Relaxed structures: amorphous Al0.7Ca0.3O1.35 on GaN

The learned potential PET-MAD made the insulator by melting and quenching. DFT then relaxed each cell, the stacks only partly.

A periodic stack with two interfaces, and hydrogen caps where the channel is cut (Al38Ca16Ga120H18N120O82), relaxed in r2SCAN:
394
Lattice="9.5674 5.5237 0 -9.5674 5.5237 0 0 0 47.4464" pbc="T T T"
Ga 4.742 2.797 0.014
Ga 1.573 2.809 0.123
Ga 3.176 5.531 0.072
Ga 9.54 5.521 0.084
Ga -0.014 5.55 0.075
Ga -1.62 8.263 0.057
Ga 6.388 5.511 0.199
N -4.815 4.594 0.53
N -1.669 4.662 0.584
N -3.24 7.348 0.57
N 3.152 7.388 0.596
N 1.592 10.114 0.595
N 3.162 1.841 0.651
N -3.17 1.856 0.656
N -0.017 1.857 0.66
N 4.766 4.606 0.718
N 1.581 4.653 0.718
N -0.014 7.385 0.657
N -1.604 10.088 0.723
Ga -4.784 4.606 2.529
Ga -0.008 1.846 2.602
Ga -3.183 1.856 2.599
Ga -7.963 4.597 2.561
Ga -1.617 4.614 2.552
Ga 1.594 4.614 2.639
Ga 4.777 4.597 2.639
Ga -6.381 7.358 2.592
Ga -3.198 7.352 2.56
Ga 0.006 7.372 2.599
Ga 3.181 7.375 2.566
Ga -1.592 10.118 2.644
N 0 0 3.237
N -4.784 2.762 3.237
N -1.595 2.762 3.237
N 1.595 2.762 3.237
N 4.784 2.762 3.237
N -6.378 5.524 3.237
N -3.189 5.524 3.237
N 0 5.524 3.237
N 3.189 5.524 3.237
N 6.378 5.524 3.237
N -1.595 8.286 3.237
N 1.595 8.286 3.237
Ga 0 0 5.194
Ga -4.784 2.762 5.194
Ga -1.595 2.762 5.194
Ga 1.595 2.762 5.194
Ga 4.784 2.762 5.194
Ga -6.378 5.524 5.194
Ga -3.189 5.524 5.194
Ga 0 5.524 5.194
Ga 3.189 5.524 5.194
Ga 6.378 5.524 5.194
Ga -1.595 8.286 5.194
Ga 1.595 8.286 5.194
N -3.189 1.841 5.835
N 0 1.841 5.835
N 3.189 1.841 5.835
N -7.973 4.603 5.835
N -4.784 4.603 5.835
N -1.595 4.603 5.835
N 1.595 4.603 5.835
N 4.784 4.603 5.835
N 7.973 4.603 5.835
N -3.189 7.365 5.835
N 0 7.365 5.835
N 3.189 7.365 5.835
Ga -3.189 1.841 7.792
Ga 0 1.841 7.792
Ga 3.189 1.841 7.792
Ga -7.973 4.603 7.792
Ga -4.784 4.603 7.792
Ga -1.595 4.603 7.792
Ga 1.595 4.603 7.792
Ga 4.784 4.603 7.792
Ga 7.973 4.603 7.792
Ga -3.189 7.365 7.792
Ga 0 7.365 7.792
Ga 3.189 7.365 7.792
N 0 0 8.432
N -4.784 2.762 8.432
N -1.595 2.762 8.432
N 1.595 2.762 8.432
N 4.784 2.762 8.432
N -6.378 5.524 8.432
N -3.189 5.524 8.432
N 0 5.524 8.432
N 3.189 5.524 8.432
N 6.378 5.524 8.432
N -1.595 8.286 8.432
N 1.595 8.286 8.432
Ga 0 0 10.389
Ga -4.784 2.762 10.389
Ga -1.595 2.762 10.389
Ga 1.595 2.762 10.389
Ga 4.784 2.762 10.389
Ga -6.378 5.524 10.389
Ga -3.189 5.524 10.389
Ga 0 5.524 10.389
Ga 3.189 5.524 10.389
Ga 6.378 5.524 10.389
Ga -1.595 8.286 10.389
Ga 1.595 8.286 10.389
N -3.189 1.841 11.029
N 0 1.841 11.029
N 3.189 1.841 11.029
N -7.973 4.603 11.029
N -4.784 4.603 11.029
N -1.595 4.603 11.029
N 1.595 4.603 11.029
N 4.784 4.603 11.029
N 7.973 4.603 11.029
N -3.189 7.365 11.029
N 0 7.365 11.029
N 3.189 7.365 11.029
H -3.189 1.841 12.049
H 0 1.841 12.049
H 3.189 1.841 12.049
H -7.973 4.603 12.049
H -1.595 4.603 12.049
H 4.784 4.603 12.049
H -3.189 7.365 12.049
H 0 7.365 12.049
H 3.189 7.365 12.049
H -3.189 1.841 16.009
H 0 1.841 16.009
H 3.189 1.841 16.009
H -7.973 4.603 16.009
H -1.595 4.603 16.009
H 4.784 4.603 16.009
H -3.189 7.365 16.009
H 0 7.365 16.009
H 3.189 7.365 16.009
N -3.189 1.841 17.029
N 0 1.841 17.029
N 3.189 1.841 17.029
N -7.973 4.603 17.029
N -4.784 4.603 17.029
N -1.595 4.603 17.029
N 1.595 4.603 17.029
N 4.784 4.603 17.029
N 7.973 4.603 17.029
N -3.189 7.365 17.029
N 0 7.365 17.029
N 3.189 7.365 17.029
Ga 0 0 17.669
Ga -4.784 2.762 17.669
Ga -1.595 2.762 17.669
Ga 1.595 2.762 17.669
Ga 4.784 2.762 17.669
Ga -6.378 5.524 17.669
Ga -3.189 5.524 17.669
Ga 0 5.524 17.669
Ga 3.189 5.524 17.669
Ga 6.378 5.524 17.669
Ga -1.595 8.286 17.669
Ga 1.595 8.286 17.669
N 0 0 19.626
N -4.784 2.762 19.626
N -1.595 2.762 19.626
N 1.595 2.762 19.626
N 4.784 2.762 19.626
N -6.378 5.524 19.626
N -3.189 5.524 19.626
N 0 5.524 19.626
N 3.189 5.524 19.626
N 6.378 5.524 19.626
N -1.595 8.286 19.626
N 1.595 8.286 19.626
Ga -3.189 1.841 20.266
Ga 0 1.841 20.266
Ga 3.189 1.841 20.266
Ga -7.973 4.603 20.266
Ga -4.784 4.603 20.266
Ga -1.595 4.603 20.266
Ga 1.595 4.603 20.266
Ga 4.784 4.603 20.266
Ga 7.973 4.603 20.266
Ga -3.189 7.365 20.266
Ga 0 7.365 20.266
Ga 3.189 7.365 20.266
N -3.189 1.841 22.223
N 0 1.841 22.223
N 3.189 1.841 22.223
N -7.973 4.603 22.223
N -4.784 4.603 22.223
N -1.595 4.603 22.223
N 1.595 4.603 22.223
N 4.784 4.603 22.223
N 7.973 4.603 22.223
N -3.189 7.365 22.223
N 0 7.365 22.223
N 3.189 7.365 22.223
Ga 0 0 22.863
Ga -4.784 2.762 22.863
Ga -1.595 2.762 22.863
Ga 1.595 2.762 22.863
Ga 4.784 2.762 22.863
Ga -6.378 5.524 22.863
Ga -3.189 5.524 22.863
Ga 0 5.524 22.863
Ga 3.189 5.524 22.863
Ga 6.378 5.524 22.863
Ga -1.595 8.286 22.863
Ga 1.595 8.286 22.863
N 0 0 24.82
N -4.784 2.762 24.82
N -1.595 2.762 24.82
N 1.595 2.762 24.82
N 4.784 2.762 24.82
N -6.378 5.524 24.82
N -3.189 5.524 24.82
N 0 5.524 24.82
N 3.189 5.524 24.82
N 6.378 5.524 24.82
N -1.595 8.286 24.82
N 1.595 8.286 24.82
Ga 4.783 4.605 25.442
Ga 7.978 4.613 25.429
Ga -3.195 7.364 25.431
Ga 3.198 7.364 25.437
Ga -0.003 1.84 25.485
Ga 3.185 1.839 25.491
Ga -3.183 1.852 25.461
Ga -7.961 4.598 25.471
Ga -4.783 4.607 25.499
Ga -1.594 4.604 25.497
Ga 1.599 4.596 25.504
Ga 0.008 7.355 25.477
N 3.228 7.351 27.344
N 0.011 1.812 27.441
N -3.153 1.871 27.39
N 4.795 4.608 27.362
N 8.006 4.623 27.355
N -3.192 7.385 27.352
N 1.646 10.092 27.414
N -4.753 4.618 27.464
N -1.577 4.613 27.47
N 1.618 4.57 27.509
N 0.016 7.336 27.465
N -6.372 7.361 27.467
Ga -1.603 8.31 27.917
Ga 4.795 2.784 27.998
Ga 6.407 5.549 27.975
Ga 3.234 5.55 28.04
Ga 1.663 8.249 28.03
Ga 4.807 8.266 28.048
Ga 0.036 10.998 28.017
Ga -1.59 2.749 28.125
Ga 1.596 2.703 28.143
Ga 0.016 5.49 28.135
Ga -3.167 5.575 28.081
Ga -6.348 5.506 28.154
O -1.791 8.484 29.748
O 6.313 5.561 29.768
O 1.856 7.762 29.807
O 5.001 3.019 29.868
O 3.555 5.641 29.881
O -3.223 5.999 29.879
O 4.703 8.201 29.858
O 0.242 10.682 29.87
O 1.278 2.412 30.029
O -1.495 2.858 29.957
O -6.5 5.612 29.976
O 0.174 5.285 30.084
Al 4.946 4.712 30.456
Al -3.157 7.619 30.527
Al -0.045 3.514 30.712
Al -8.012 6.181 30.668
Al 3.405 7.287 30.793
Al -0.756 9.5 30.803
Al 0.786 6.81 30.88
Ca -4.396 4.587 31.19
Ca 6.557 7.115 31.418
O -0.133 8.067 31.652
O 8.001 4.948 31.93
O 2.116 6.515 31.967
O 5.087 4.942 32.149
O 4.277 7.97 32.245
O -3.12 7.837 32.252
O -0.002 3.284 32.446
O -8.17 5.983 32.377
O -2.79 3.797 32.663
Al 5.478 3.559 33.119
O -5.023 5.153 33.337
Al -1.451 3.08 33.448
O 4.026 2.638 33.505
Al -5.466 3.47 33.645
Al 7.99 5.283 33.586
Al 2.064 7.099 33.618
Ca -1.247 7.863 33.592
O -2.041 1.409 33.754
Ca 1.747 2.68 33.845
Al -8.091 4.984 33.829
O 2.312 8.914 33.806
Al -5.432 6.588 34.24
O 0.526 6.753 34.336
O 6.688 4.252 34.351
O -0.174 10.172 34.448
O 3.219 6.307 34.662
O -7.081 6.123 34.779
O -1.252 3.646 35.095
Ca -3.226 4.707 35.059
O -4.718 3.076 35.171
Ca 5.571 6.442 35.183
O -4.318 6.71 35.592
O 2.484 3.495 35.826
Al 2.919 5.178 35.957
O -1.427 7.315 35.984
Al 0.321 6.81 36.077
O 0.487 2.025 36.524
Ca -1.406 9.578 36.479
Al -1.109 2.695 36.568
O 1.278 5.459 36.75
Al -3.049 7.051 36.774
O 4.323 5.517 36.911
Ca -7.048 6.663 36.947
O 1.121 8.154 36.879
Ca 3.539 8.232 36.932
O -2.538 1.847 37.097
Al 1.166 3.656 37.151
O -2.819 5.443 37.405
O -3.171 8.485 37.777
O -0.56 3.843 37.878
O -6.987 4.735 38.031
Al 1.262 9.13 38.319
O -0.36 9.856 38.444
O 2.312 3.06 38.457
Ca 4.545 4.182 38.666
Al -1.796 4.835 38.672
Al -3.124 2.011 38.771
O 4.698 7.586 38.77
O -2.768 3.609 39.615
Al 8.878 5.543 39.697
O 7.244 6.25 39.706
Ca -1.991 8.083 39.717
O 2.021 8.345 39.73
O 0.751 0.984 39.938
O -1.411 5.961 39.936
Al 1.619 2.518 39.968
Al 3.606 7.656 40.142
Ca -6.852 5.072 40.45
O -4.641 5.929 40.465
Al -3.84 4.421 40.815
O -3.951 8.754 40.811
O 3.795 6.087 40.922
O 1.064 3.793 40.984
O -0.936 9.836 40.963
O 2.934 2.126 41.195
O -5.222 3.394 41.18
Al -4.862 7.385 41.417
Ca 6.386 5.176 41.675
Ca -0.712 4.855 41.777
Al 1.953 3.257 42.451
O -3.08 4.467 42.451
Al -0.309 9.617 42.545
Al 3.471 6.124 42.624
O 1.335 10.21 43.014
O -4.379 6.831 43.107
O 2.929 7.672 43.234
O 0.095 8.038 43.236
O 2.756 4.66 43.257
O 0.363 3.296 43.394
O 7.907 4.776 43.412
O 5.116 6.188 43.366
Ca -4.569 3.054 43.471
Al -3.037 5.787 43.669
O -1.368 6.07 43.676
O 2.855 2.259 43.77
Al 1.662 8.631 43.849
Ca 1.046 1.032 44.399
Al -5.359 6.828 44.662
Al -0.418 7.155 44.738
Al 3.036 3.754 44.862
Al -0.031 3.927 44.976
Al 7.877 4.558 45.114
Al 5.002 6.135 45.11
O -3.76 5.729 45.326
O -6.529 5.742 45.495
O 1.221 8.142 45.5
O 4.43 2.808 45.625
O -1.369 3.041 45.609
O 4.926 7.809 45.616
O -1.544 8.337 45.612
O 3.524 5.318 45.683
O 9.259 5.42 45.739
O 0.067 5.618 45.654
O 1.508 3.251 45.755
O 6.397 5.284 45.776
Ga -3.278 5.537 47.217
Ga -6.421 5.537 47.334
Ga 1.546 8.286 47.33
Ga -1.603 2.792 47.381
Ga 4.787 8.254 47.393

A periodic stack with two interfaces, and hydrogen caps where the channel is cut (Al38Ca16Ga120H18N120O82), relaxed in r2SCAN:
394
Lattice="9.5674 5.5237 0 -9.5674 5.5237 0 0 0 48.78" pbc="T T T"
Ga -4.782 2.831 0
Ga -1.613 2.791 0.013
Ga 1.591 2.814 0.017
Ga -0.006 5.515 0.027
Ga -1.622 8.325 -0.001
Ga 6.365 5.564 0.16
Ga 1.588 8.309 0.292
N -7.982 4.656 0.55
N -0.005 1.858 0.586
N 3.195 1.887 0.632
N 4.752 4.633 0.626
N -4.774 4.652 0.644
N -3.203 7.402 0.629
N -0.017 7.383 0.624
N 3.193 7.385 0.619
N -3.203 1.893 0.691
N -1.592 4.61 0.683
N 1.574 4.623 0.701
N 7.989 4.642 0.671
Ga -0.002 1.844 2.561
Ga -3.187 1.855 2.617
Ga 3.195 1.853 2.572
Ga -7.976 4.637 2.585
Ga -4.778 4.614 2.581
Ga -1.599 4.601 2.602
Ga 1.593 4.602 2.609
Ga 4.773 4.596 2.581
Ga 7.982 4.608 2.598
Ga -3.2 7.369 2.573
Ga -0.019 7.356 2.618
Ga 3.208 7.354 2.607
N 0 0 3.237
N -4.784 2.762 3.237
N -1.595 2.762 3.237
N 1.595 2.762 3.237
N 4.784 2.762 3.237
N -6.378 5.524 3.237
N -3.189 5.524 3.237
N 0 5.524 3.237
N 3.189 5.524 3.237
N 6.378 5.524 3.237
N -1.595 8.286 3.237
N 1.595 8.286 3.237
Ga 0 0 5.194
Ga -4.784 2.762 5.194
Ga -1.595 2.762 5.194
Ga 1.595 2.762 5.194
Ga 4.784 2.762 5.194
Ga -6.378 5.524 5.194
Ga -3.189 5.524 5.194
Ga 0 5.524 5.194
Ga 3.189 5.524 5.194
Ga 6.378 5.524 5.194
Ga -1.595 8.286 5.194
Ga 1.595 8.286 5.194
N -3.189 1.841 5.835
N 0 1.841 5.835
N 3.189 1.841 5.835
N -7.973 4.603 5.835
N -4.784 4.603 5.835
N -1.595 4.603 5.835
N 1.595 4.603 5.835
N 4.784 4.603 5.835
N 7.973 4.603 5.835
N -3.189 7.365 5.835
N 0 7.365 5.835
N 3.189 7.365 5.835
Ga -3.189 1.841 7.792
Ga 0 1.841 7.792
Ga 3.189 1.841 7.792
Ga -7.973 4.603 7.792
Ga -4.784 4.603 7.792
Ga -1.595 4.603 7.792
Ga 1.595 4.603 7.792
Ga 4.784 4.603 7.792
Ga 7.973 4.603 7.792
Ga -3.189 7.365 7.792
Ga 0 7.365 7.792
Ga 3.189 7.365 7.792
N 0 0 8.432
N -4.784 2.762 8.432
N -1.595 2.762 8.432
N 1.595 2.762 8.432
N 4.784 2.762 8.432
N -6.378 5.524 8.432
N -3.189 5.524 8.432
N 0 5.524 8.432
N 3.189 5.524 8.432
N 6.378 5.524 8.432
N -1.595 8.286 8.432
N 1.595 8.286 8.432
Ga 0 0 10.389
Ga -4.784 2.762 10.389
Ga -1.595 2.762 10.389
Ga 1.595 2.762 10.389
Ga 4.784 2.762 10.389
Ga -6.378 5.524 10.389
Ga -3.189 5.524 10.389
Ga 0 5.524 10.389
Ga 3.189 5.524 10.389
Ga 6.378 5.524 10.389
Ga -1.595 8.286 10.389
Ga 1.595 8.286 10.389
N -3.189 1.841 11.029
N 0 1.841 11.029
N 3.189 1.841 11.029
N -7.973 4.603 11.029
N -4.784 4.603 11.029
N -1.595 4.603 11.029
N 1.595 4.603 11.029
N 4.784 4.603 11.029
N 7.973 4.603 11.029
N -3.189 7.365 11.029
N 0 7.365 11.029
N 3.189 7.365 11.029
H -3.189 1.841 12.049
H 0 1.841 12.049
H 3.189 1.841 12.049
H -7.973 4.603 12.049
H -1.595 4.603 12.049
H 4.784 4.603 12.049
H -3.189 7.365 12.049
H 0 7.365 12.049
H 3.189 7.365 12.049
H -3.189 1.841 16.009
H 0 1.841 16.009
H 3.189 1.841 16.009
H -7.973 4.603 16.009
H -1.595 4.603 16.009
H 4.784 4.603 16.009
H -3.189 7.365 16.009
H 0 7.365 16.009
H 3.189 7.365 16.009
N -3.189 1.841 17.029
N 0 1.841 17.029
N 3.189 1.841 17.029
N -7.973 4.603 17.029
N -4.784 4.603 17.029
N -1.595 4.603 17.029
N 1.595 4.603 17.029
N 4.784 4.603 17.029
N 7.973 4.603 17.029
N -3.189 7.365 17.029
N 0 7.365 17.029
N 3.189 7.365 17.029
Ga 0 0 17.669
Ga -4.784 2.762 17.669
Ga -1.595 2.762 17.669
Ga 1.595 2.762 17.669
Ga 4.784 2.762 17.669
Ga -6.378 5.524 17.669
Ga -3.189 5.524 17.669
Ga 0 5.524 17.669
Ga 3.189 5.524 17.669
Ga 6.378 5.524 17.669
Ga -1.595 8.286 17.669
Ga 1.595 8.286 17.669
N 0 0 19.626
N -4.784 2.762 19.626
N -1.595 2.762 19.626
N 1.595 2.762 19.626
N 4.784 2.762 19.626
N -6.378 5.524 19.626
N -3.189 5.524 19.626
N 0 5.524 19.626
N 3.189 5.524 19.626
N 6.378 5.524 19.626
N -1.595 8.286 19.626
N 1.595 8.286 19.626
Ga -3.189 1.841 20.266
Ga 0 1.841 20.266
Ga 3.189 1.841 20.266
Ga -7.973 4.603 20.266
Ga -4.784 4.603 20.266
Ga -1.595 4.603 20.266
Ga 1.595 4.603 20.266
Ga 4.784 4.603 20.266
Ga 7.973 4.603 20.266
Ga -3.189 7.365 20.266
Ga 0 7.365 20.266
Ga 3.189 7.365 20.266
N -3.189 1.841 22.223
N 0 1.841 22.223
N 3.189 1.841 22.223
N -7.973 4.603 22.223
N -4.784 4.603 22.223
N -1.595 4.603 22.223
N 1.595 4.603 22.223
N 4.784 4.603 22.223
N 7.973 4.603 22.223
N -3.189 7.365 22.223
N 0 7.365 22.223
N 3.189 7.365 22.223
Ga 0 0 22.863
Ga -4.784 2.762 22.863
Ga -1.595 2.762 22.863
Ga 1.595 2.762 22.863
Ga 4.784 2.762 22.863
Ga -6.378 5.524 22.863
Ga -3.189 5.524 22.863
Ga 0 5.524 22.863
Ga 3.189 5.524 22.863
Ga 6.378 5.524 22.863
Ga -1.595 8.286 22.863
Ga 1.595 8.286 22.863
N 0 0 24.82
N -4.784 2.762 24.82
N -1.595 2.762 24.82
N 1.595 2.762 24.82
N 4.784 2.762 24.82
N -6.378 5.524 24.82
N -3.189 5.524 24.82
N 0 5.524 24.82
N 3.189 5.524 24.82
N 6.378 5.524 24.82
N -1.595 8.286 24.82
N 1.595 8.286 24.82
Ga -1.601 4.61 25.446
Ga -0.008 7.365 25.448
Ga 3.183 7.362 25.441
Ga 0.008 1.842 25.47
Ga -4.78 4.596 25.472
Ga 1.588 4.6 25.455
Ga 4.799 4.602 25.481
Ga 7.984 4.609 25.483
Ga -6.371 7.362 25.476
Ga -3.193 7.353 25.492
Ga 6.373 7.353 25.493
Ga 1.594 10.122 25.474
N 0.041 1.853 27.408
N -4.781 4.534 27.439
N -1.616 4.615 27.36
N 1.584 4.59 27.406
N 4.826 4.588 27.43
N -6.349 7.321 27.432
N -0.036 7.349 27.367
N 3.154 7.319 27.371
N -1.527 10.137 27.421
N 1.623 10.079 27.435
N -3.207 7.3 27.457
N 6.358 7.33 27.469
Ga -1.584 2.777 27.989
Ga -6.352 5.468 28.038
Ga -0.022 5.514 28.016
Ga 3.199 5.485 27.973
Ga 1.548 8.224 28.015
Ga -1.614 8.285 28.04
Ga 1.637 2.778 28.06
Ga -3.195 5.446 28.108
Ga -9.498 5.542 28.102
Ga 4.724 8.198 28.053
Ga -4.761 8.263 28.11
Ga 6.446 5.486 28.162
O -1.482 3.005 29.755
O 3.113 5.513 29.84
O -0.301 5.632 29.831
O 1.383 7.869 29.846
O 0.564 0.373 29.868
O 2.204 2.809 29.888
O 4.893 3.033 29.93
O 4.165 8.227 29.904
O -1.708 8.277 29.86
O -3.344 4.922 29.989
O 6.822 5.334 29.951
O -6.23 5.439 29.988
Al 2.026 1.174 30.513
Al -4.891 4.297 30.632
Al 2.814 7.079 30.604
Al -1.605 4.558 30.699
Al -0.414 7.366 30.683
Al 3.473 3.976 30.776
Al 6.322 3.842 30.863
Ca -1.297 1.208 31.08
O 4.902 4.647 31.714
O -1.485 6.128 31.758
Ca 1.902 9.792 31.801
O 0.149 8.427 32.031
O -1.145 3.507 32.117
O -7.676 6.463 32.188
O -5.189 3.829 32.285
O 2.241 6.919 32.277
O 2.561 4.129 32.371
O -2.504 8.798 32.378
Ca 0.487 4.876 32.856
Al -2.148 7.195 32.967
Al 4.046 4.951 33.2
O -1.394 0.887 33.449
Al 1.09 7.664 33.444
Al -4.632 2.814 33.644
Al -1.329 2.637 33.658
O 4.639 6.571 33.748
Ca 2.203 2.25 33.91
Ca -0.982 9.772 33.854
O -0.616 7.124 33.974
O 1.529 9.269 34.026
O -3.422 6.826 34.082
O -2.958 3.044 34.193
O 4.149 3.665 34.434
O 0.129 3.27 34.468
Al -4.108 8.173 35.021
O -5.311 3.618 35.151
O 1.467 6.748 35.212
Al -6.99 4.228 35.306
O -6.944 5.947 35.397
Ca 6.228 6.223 35.404
O -2.862 9.356 35.434
Ca -3.142 5.102 35.577
Al -0.296 6.996 35.72
O -0.436 8.629 36.289
O -1.099 5.631 36.355
O -4.631 7.257 36.453
Ca 0.238 3.87 36.656
O 4.204 6.719 36.728
Al -6.282 6.855 36.721
Al 2.436 6.881 36.696
Al -5.005 2.923 36.871
O 2.532 8.803 36.916
Al -1.899 9.279 36.934
O -3.269 3.266 36.997
O 2.292 2.742 37.064
O 7.359 5.47 37.3
O -0.157 1.856 37.918
O 1.859 5.751 37.886
Ca 3.622 4.306 38.158
O -6.898 6.021 38.199
O -2.303 8.339 38.426
Al -1.592 1.045 38.497
Al 1.471 1.86 38.538
Al -6.849 4.263 38.514
O -5.161 3.679 38.569
Al -3.308 3.707 38.732
O -2.761 5.274 39.223
O -2.501 2.278 39.432
Al -2.126 6.84 39.547
O 1.435 9.464 39.548
O 1.937 3.206 39.613
O 8.13 5.167 39.811
Al -2.76 9.435 39.77
O 5.194 4.551 39.877
Ca 1.284 5.559 40.1
O -0.61 6.737 40.434
O 0.595 1.078 40.534
Al 0.298 10.312 40.504
O -2.958 7.93 40.792
Al 1.613 2.426 41.186
Ca -1.661 1.425 41.367
Al 4.784 4.838 41.594
O 3.136 5.371 41.65
O -0.119 9.316 41.847
O -6.655 7.15 41.913
Al -0.334 7.613 42.016
O 0.89 3.77 42.114
O 6.16 5.741 42.217
Al -3.322 7.705 42.51
O 4.906 3.415 42.748
O 0.764 6.394 42.693
Al 1.929 5.099 42.889
Ca -0.974 4.832 43.12
O -1.73 7.29 43.117
Al -5.773 7.531 43.288
O -1.225 1.331 43.548
O -4.27 6.663 43.662
Al 6.891 5.938 43.801
O 2.481 4.809 44.514
O 2.796 1.86 44.698
O -2.456 4.759 44.708
O 7.055 4.454 44.783
O 5.782 6.879 44.808
Ca 0.39 1.704 44.983
O 0.02 3.926 45.043
Ca -2.553 7.264 45.323
Ca -4.54 4.745 45.472
Ca 4.528 4.938 45.469
Al 1.457 4.573 46.005
Al -1.42 4.432 46.098
Al 7.798 4.679 46.34
Al 3.214 1.937 46.358
Al 6.271 7.404 46.367
O 4.669 2.837 46.823
O 9.257 5.576 46.788
O -1.83 2.808 46.901
O 1.76 2.853 46.929
O -6.163 5.804 46.926
O -4.618 2.857 46.964
O -0.009 5.278 47
O 2.828 5.414 46.951
O -2.82 5.534 46.972
O -1.677 8.579 46.983
O 6.465 5.734 47.089
Ga -0.04 0.046 48.625
Ga 4.799 2.807 48.694
Ga 3.128 5.519 48.721
Ga -6.331 5.574 48.734
Ga -3.153 5.556 48.75
